Relaxed surfaces of Al2O3 (Pna21)

Miller indices refer to the conventional cell with roughly a = 4.8 Å, b = 8.3 Å, c = 8.9 Å. A slab's termination, or an adsorbate's site, needn't be the most stable one. Unless it was free, the lattice is the bulk crystal's, which may come from another functional.

A (011) slab (32 Al and 48 O atoms), relaxed in r2SCAN with the first 34 atoms held:
80
Lattice="4.8365 0 0 0 12.2048 0 0 0 25.6902" pbc="T T F"
O 0.759 3.037 10.611
O 1.659 9.139 10.611
O 4.747 0.546 11.026
Al 3.999 2.25 11.007
O 2.508 6.648 11.026
Al 3.256 8.353 11.007
Al 1.562 0.246 11.486
Al 0.856 6.349 11.486
O 3.176 3.992 11.563
O 4.079 10.095 11.563
O 2.523 1.605 12.089
O 4.732 7.707 12.089
Al 1.53 3.265 12.226
Al 0.889 9.367 12.226
O 0.758 4.997 12.644
O 1.66 11.1 12.644
O 4.738 2.575 13.046
O 2.517 8.677 13.046
Al 3.948 4.283 13.321
Al 3.307 10.386 13.321
O 3.178 5.878 13.666
O 4.077 11.981 13.666
Al 3.318 1.41 13.883
Al 3.937 7.512 13.883
O 2.32 3.415 13.95
O 0.098 9.518 13.95
Al 1.581 5.426 14.421
Al 0.837 11.529 14.421
O 1.66 0.929 14.496
O 0.758 7.031 14.496
O 0.105 4.3 14.987
O 2.314 10.403 14.987
Al 0.9 2.497 15.051
Al 1.518 8.599 15.051
O 3.136 2.969 6.838
O 4.118 9.071 6.838
O 3.04 0.075 7.333
O 4.215 6.177 7.333
Al 3.701 4.45 7.481
Al 3.554 10.553 7.481
Al 3.794 1.639 7.759
Al 3.461 7.741 7.759
O 0.487 4.068 7.99
O 1.932 10.17 7.99
O 0.697 1.34 8.187
O 1.722 7.443 8.187
Al 0.928 5.811 8.407
Al 1.49 11.913 8.407
O 2.542 4.828 8.858
O 4.713 10.93 8.858
Al 1.48 2.908 8.95
Al 0.938 9.01 8.95
O 3.135 2.214 9.355
O 4.12 8.317 9.355
O 0.118 5.782 10.011
O 2.3 11.884 10.011
Al 3.326 5.263 10.38
Al 3.929 11.366 10.38
O 4.119 1.8 15.396
O 3.136 7.902 15.396
O 2.272 5.349 16.143
O 0.146 11.451 16.143
Al 3.91 4.822 16.45
Al 3.344 10.924 16.45
O 1.749 2.546 16.628
O 0.669 8.648 16.628
Al 3.384 1.768 17.019
Al 3.871 7.871 17.019
O 2.597 0.118 17.232
O 4.658 6.22 17.232
O 4.008 3.433 17.468
O 3.247 9.536 17.468
Al 1.51 5.852 17.767
Al 0.908 11.954 17.767
Al 0.762 2.971 18.055
Al 1.656 9.073 18.055
O 0.075 1.268 18.199
O 2.343 7.37 18.199
O 1.435 4.408 18.707
O 0.983 10.511 18.707

A (010) slab (32 Al and 48 O atoms), relaxed in r2SCAN:
80
Lattice="4.8365 0 0 0 8.937 0 0 0 30.7416" pbc="T T F"
O 0.175 3.443 6.885
O 2.732 5.491 6.878
Al 1.412 4.52 7.383
Al 4.103 2.693 8.105
Al 3.562 6.17 8.19
O 4.384 0.894 8.329
O 2.402 3.173 8.345
O 0.491 5.85 8.376
O 2.495 7.831 8.554
Al 1.008 8.886 8.652
O 4.781 3.274 9.715
O 1.829 0.991 9.85
O 2.985 5.551 9.767
Al 1.611 2.755 9.853
Al 1.385 6.437 9.938
O 0.161 7.9 9.901
Al 3.411 8.91 9.862
Al 3.954 4.469 10.892
O 2.35 7.785 11.135
O 4.146 0.921 11.226
O 0.672 5.362 11.186
O 2.507 3.3 11.281
Al 0.865 0.023 11.542
Al 3.343 1.943 12.488
Al 1.497 4.418 12.513
O 3.137 5.402 12.531
Al 3.28 7.174 12.497
O 1.696 1.162 12.637
O 4.722 3.357 12.655
O 0.096 7.71 12.654
O 2.309 3.355 13.889
O 4.098 1.165 13.974
Al 3.926 4.421 14.016
O 0.74 5.399 14.019
O 2.517 7.71 13.99
Al 0.922 1.933 14.102
Al 0.868 7.169 14.134
Al 3.273 0.04 15.123
O 0.097 3.299 15.255
O 1.676 0.885 15.378
O 3.16 5.354 15.363
O 4.74 7.767 15.487
Al 1.563 4.509 15.618
Al 3.969 2.701 16.608
Al 3.915 6.402 16.64
O 4.097 0.93 16.723
Al 0.91 8.89 16.725
O 2.32 3.241 16.752
O 0.739 5.634 16.767
O 2.527 7.824 16.852
O 4.741 3.242 18.087
O 3.14 5.63 18.105
O 0.115 7.825 18.087
O 1.7 0.933 18.21
Al 1.557 2.705 18.244
Al 3.339 8.886 18.229
Al 1.493 6.411 18.253
Al 3.971 4.491 19.2
O 0.69 5.39 19.516
O 2.33 7.769 19.46
O 4.165 0.893 19.556
O 2.487 3.317 19.607
Al 0.882 0 19.85
Al 3.452 1.968 20.804
O 4.675 3.432 20.841
Al 1.426 4.442 20.879
O 3.008 5.46 20.892
Al 3.226 7.223 20.888
O 1.851 1.083 20.974
O 0.056 7.743 21.027
Al 3.829 4.417 22.09
O 2.342 3.363 22.188
O 4.346 1.382 22.366
O 0.453 5.362 22.413
O 2.435 7.642 22.397
Al 1.275 1.701 22.552
Al 0.734 7.161 22.637
Al 3.425 0.052 23.359
O 2.104 1.022 23.864
O 4.662 7.911 23.856

A (102) slab (64 Al and 96 O atoms), relaxed in r2SCAN with the first 65 atoms held:
160
Lattice="8.3119 0 0 0 13.1696 0 0 0 27.8082" pbc="T T F"
Al 2.889 3.069 11.404
O 2.754 11.891 11.447
O 5.496 12.046 11.614
Al 3.902 0.089 11.714
O 0.008 12.082 11.651
Al 6.982 0.111 11.814
O 2.695 8.143 11.925
Al 7.045 9.135 11.883
O 8.213 1.602 11.964
O 5.557 8.211 12.012
Al 2.876 10.151 12.007
O 5.617 1.413 12.059
O 2.755 1.494 12.133
O 0.099 8.033 12.106
Al 8.058 6.128 12.219
Al 2.826 6.225 12.249
Al 7.032 3.112 12.426
O 5.558 4.193 12.476
O 2.816 4.348 12.643
O 8.304 4.381 12.682
Al 1.267 1.293 13.045
O 1.402 10.115 13.088
O 4.148 10.305 13.292
O 6.972 10.269 13.255
Al 0.254 11.482 13.355
Al 5.423 7.359 13.524
Al 5.486 11.504 13.455
O 1.461 6.366 13.566
Al 1.28 8.375 13.648
O 4.255 12.995 13.605
O 4.057 6.257 13.747
O 6.911 6.434 13.653
O 6.851 12.807 13.7
O 1.401 12.888 13.774
Al 1.33 4.449 13.89
Al 4.41 4.352 13.86
Al 5.436 1.336 14.067
O 6.91 2.417 14.117
O 1.34 2.571 14.284
O 4.164 2.605 14.323
O 2.754 8.339 14.729
Al 2.889 12.686 14.686
O 0.008 8.529 14.933
O 5.496 8.493 14.897
Al 3.902 9.706 14.997
Al 6.982 9.728 15.096
O 2.695 4.59 15.207
Al 7.045 5.583 15.165
O 8.213 11.219 15.246
O 5.557 4.658 15.294
Al 2.876 6.599 15.289
O 5.617 11.031 15.341
O 0.099 4.481 15.388
O 2.755 11.111 15.416
Al 8.058 2.575 15.501
Al 2.826 2.672 15.531
Al 7.032 12.729 15.708
O 5.558 0.641 15.758
O 2.816 0.795 15.925
O 8.304 0.829 15.964
Al 1.267 10.91 16.327
O 1.402 6.563 16.37
O 6.972 6.717 16.538
O 4.148 6.753 16.574
Al 0.254 7.93 16.638
O 4.474 7.096 6.936
O 6.413 0.386 7.102
O 3.75 13.132 7.177
Al 4.965 1.282 7.326
O 6.777 9.317 7.45
Al 5.26 8.53 7.475
O 3.974 9.793 7.609
O 3.329 2.214 7.848
Al 4.101 11.55 7.777
O 5.616 2.671 8.275
O 0.018 2.698 8.426
Al 4.004 6.448 8.471
Al 7.013 12.715 8.476
Al 4.038 3.676 8.588
O 2.831 5.04 8.561
Al 2.85 0.655 8.676
Al 7.027 3.784 8.671
O 8.035 5.309 8.676
Al 7.736 9.713 8.837
O 2.676 11.536 8.834
O 8.254 11.473 8.816
O 5.542 11.685 8.775
O 5.392 5.045 8.865
Al 2.879 9.716 9.081
O 5.456 7.641 9.2
Al 7.065 6.708 9.306
O 2.9 7.855 9.322
O 8.29 8.006 9.295
Al 1.283 4.86 9.48
O 1.371 0.502 9.611
O 4.165 0.719 9.949
O 6.968 0.685 9.933
Al 0.289 1.911 9.964
Al 5.542 1.903 10.22
O 1.483 9.829 10.243
Al 1.264 11.861 10.214
Al 5.425 10.921 10.312
O 1.5 3.313 10.375
O 4.26 3.34 10.366
O 6.823 9.907 10.372
O 6.774 3.3 10.49
Al 1.333 7.964 10.529
O 4.091 9.787 10.486
Al 4.347 7.936 10.7
Al 5.447 4.868 10.842
O 6.847 6.033 10.913
O 1.337 6.11 10.878
O 4.125 6.142 10.984
Al 5.5 7.95 16.729
O 1.353 2.824 16.773
Al 5.4 3.781 16.828
O 4.058 2.712 16.886
O 6.976 9.19 16.929
O 4.24 9.448 16.882
O 6.905 2.864 17.012
Al 1.302 4.78 16.99
Al 1.39 0.995 17.059
O 1.421 9.339 17.127
Al 4.463 0.932 17.213
O 6.831 12.054 17.373
Al 5.309 11.032 17.45
O 1.236 12.212 17.544
O 4.087 12.3 17.63
Al 2.95 9.15 18.096
O 2.719 4.949 18.237
O 5.405 4.941 18.238
O 8.299 4.99 18.206
Al 3.978 6.286 18.244
O 2.521 0.965 18.524
Al 6.961 6.256 18.457
O 5.566 7.463 18.515
Al 6.832 2.008 18.591
Al 8.026 12.232 18.6
O 5.375 1.193 18.68
Al 2.732 12.293 18.74
O 8.17 7.74 18.75
Al 6.987 9.256 18.793
O 8.204 0.868 18.902
O 2.826 7.584 18.924
O 5.586 10.226 18.976
O 2.717 10.541 19.17
O 8.124 10.653 19.398
Al 1.391 1.252 19.83
O 6.951 3.176 19.927
Al 2.554 4.403 19.928
Al 8.281 4.47 19.93
Al 1.303 7.402 19.922
Al 5.652 4.405 19.994
O 1.36 3.035 20.153
O 6.9 5.639 20.228
Al 1.336 10.467 20.265
O 1.594 12.538 20.256
O 1.327 5.649 20.456
O 4.094 4.385 20.649
O 1.273 8.865 20.878

A (120) slab (64 Al and 96 O atoms), relaxed in r2SCAN with the first 76 atoms held:
160
Lattice="8.937 0 0 0 12.7537 0 0 0 28.5422" pbc="T T F"
Al 6.216 9.347 11.176
O 7.993 9.469 11.185
O 5.573 3.671 11.523
Al 2.527 12.197 11.503
Al 6.216 12.238 11.522
O 3.576 7.918 11.608
O 7.993 12.265 11.641
O 1.214 3.775 11.691
Al 8.89 7.806 11.857
O 3.297 10.659 12.126
O 8.044 2.223 12.194
O 5.573 6.31 12.163
O 1.214 6.492 12.24
Al 4.422 1.993 12.342
Al 0.041 10.712 12.265
O 1.163 9.156 12.552
O 3.297 0.621 12.676
Al 0.041 0.767 12.707
Al 4.509 4.821 12.683
O 7.766 4.967 12.714
O 5.631 9.186 12.838
Al 8.89 3.594 13.048
Al 4.509 7.63 13.125
O 3.576 3.365 13.196
O 5.683 11.85 13.15
O 1.105 12.032 13.227
O 7.766 7.682 13.264
Al 4.422 10.535 13.533
O 5.683 1.813 13.699
O 3.525 6.076 13.749
O 8.044 10.424 13.782
O 1.105 1.916 13.867
Al 1.747 6.103 13.868
Al 6.996 6.145 13.887
O 3.525 8.872 14.205
Al 1.747 8.994 14.214
Al 2.527 0.237 14.29
Al 6.216 0.262 14.328
O 7.993 0.384 14.337
O 1.163 4.484 14.278
O 5.631 4.772 14.264
Al 6.996 9.019 14.252
Al 2.527 3.111 14.655
Al 6.216 3.153 14.674
O 5.573 7.34 14.675
O 7.993 3.18 14.793
O 1.214 7.443 14.843
O 3.576 11.586 14.76
Al 8.89 11.475 15.009
O 3.297 1.574 15.278
O 8.044 5.891 15.346
O 5.573 9.978 15.315
Al 0.041 1.626 15.418
O 1.214 10.16 15.392
Al 4.422 5.662 15.494
O 1.163 0.07 15.704
O 3.297 4.289 15.828
Al 4.509 8.489 15.835
Al 0.041 4.435 15.859
O 7.766 8.635 15.866
O 5.631 0.1 15.99
Al 8.89 7.263 16.2
O 5.683 2.764 16.302
O 3.576 7.033 16.348
Al 4.509 11.298 16.277
O 1.105 2.946 16.379
O 7.766 11.351 16.416
Al 4.422 1.45 16.685
O 8.044 1.338 16.934
O 5.683 5.481 16.851
O 3.525 9.744 16.901
O 1.105 5.585 17.019
Al 1.747 9.771 17.02
Al 6.996 9.813 17.039
O 3.525 12.541 17.357
Al 1.747 12.662 17.366
O 7.167 0.618 7.022
O 5.928 7.046 7.401
O 7.325 3.771 7.625
Al 6.628 5.538 7.896
O 5.876 10.254 7.94
Al 6.754 11.892 7.862
Al 6.987 2.049 7.978
O 8.31 5.936 8.065
Al 6.338 8.527 8.214
O 8.124 8.637 8.528
O 5.282 12.576 8.59
Al 8.914 4.351 8.751
O 1.113 3.027 8.922
O 8.244 11.443 8.883
O 5.421 2.554 8.97
Al 0.079 7.122 9.189
Al 4.483 11.044 9.212
O 5.583 5.426 9.534
O 1.223 5.693 9.473
O 3.337 9.795 9.461
Al 4.513 1.07 9.6
O 7.759 1.361 9.554
Al 8.923 9.851 9.59
Al 4.626 3.885 9.993
O 5.695 8.181 9.952
O 3.411 12.494 10.01
Al 8.822 12.698 10.018
O 1.082 8.42 10.129
O 7.772 4.031 10.178
Al 1.648 2.518 10.467
O 3.474 2.462 10.48
Al 4.664 6.83 10.533
O 5.726 10.904 10.579
O 7.985 6.796 10.669
O 1.038 11.078 10.694
Al 7.029 2.492 10.776
O 1.127 0.874 11.028
O 3.578 5.224 10.954
Al 1.766 5.337 11.047
Al 2.573 9.315 10.966
O 5.619 1.11 11.142
Al 7.071 5.354 11.107
Al 2.602 3.902 17.436
O 1.15 8.146 17.4
Al 6.235 3.919 17.495
O 5.596 8.382 17.514
O 8.046 4.032 17.588
Al 7.041 12.695 17.577
Al 2.56 6.764 17.766
O 5.506 10.932 17.849
O 3.516 2.46 17.873
Al 0.195 2.426 18.009
O 1.257 11.105 17.963
Al 6.116 6.738 18.075
O 7.943 6.794 18.063
O 5.551 0.836 18.413
O 3.303 5.225 18.364
Al 0.157 5.371 18.549
Al 4.354 9.312 18.524
O 7.879 9.515 18.533
O 1.226 1.075 18.59
Al 0.044 8.186 18.942
O 1.115 3.83 19.008
O 3.291 7.895 18.988
Al 4.454 12.159 18.953
O 5.691 3.563 19.069
O 7.805 12.215 19.081
Al 0.014 10.966 19.331
Al 4.548 2.135 19.354
O 5.581 6.229 19.621
O 0.952 6.702 19.573
O 3.775 10.566 19.66
Al 4.445 4.905 19.791
O 3.656 0.619 20.015
O 0.813 9.434 19.952
Al 1.869 0.729 20.328
O 3.841 3.32 20.478
Al 2.159 3.718 20.646
Al 2.519 7.207 20.565
O 1.408 11.755 20.602
Al 2.285 10.118 20.68
O 2.856 5.485 20.917
O 1.459 2.21 21.141
O 2.698 8.638 21.52
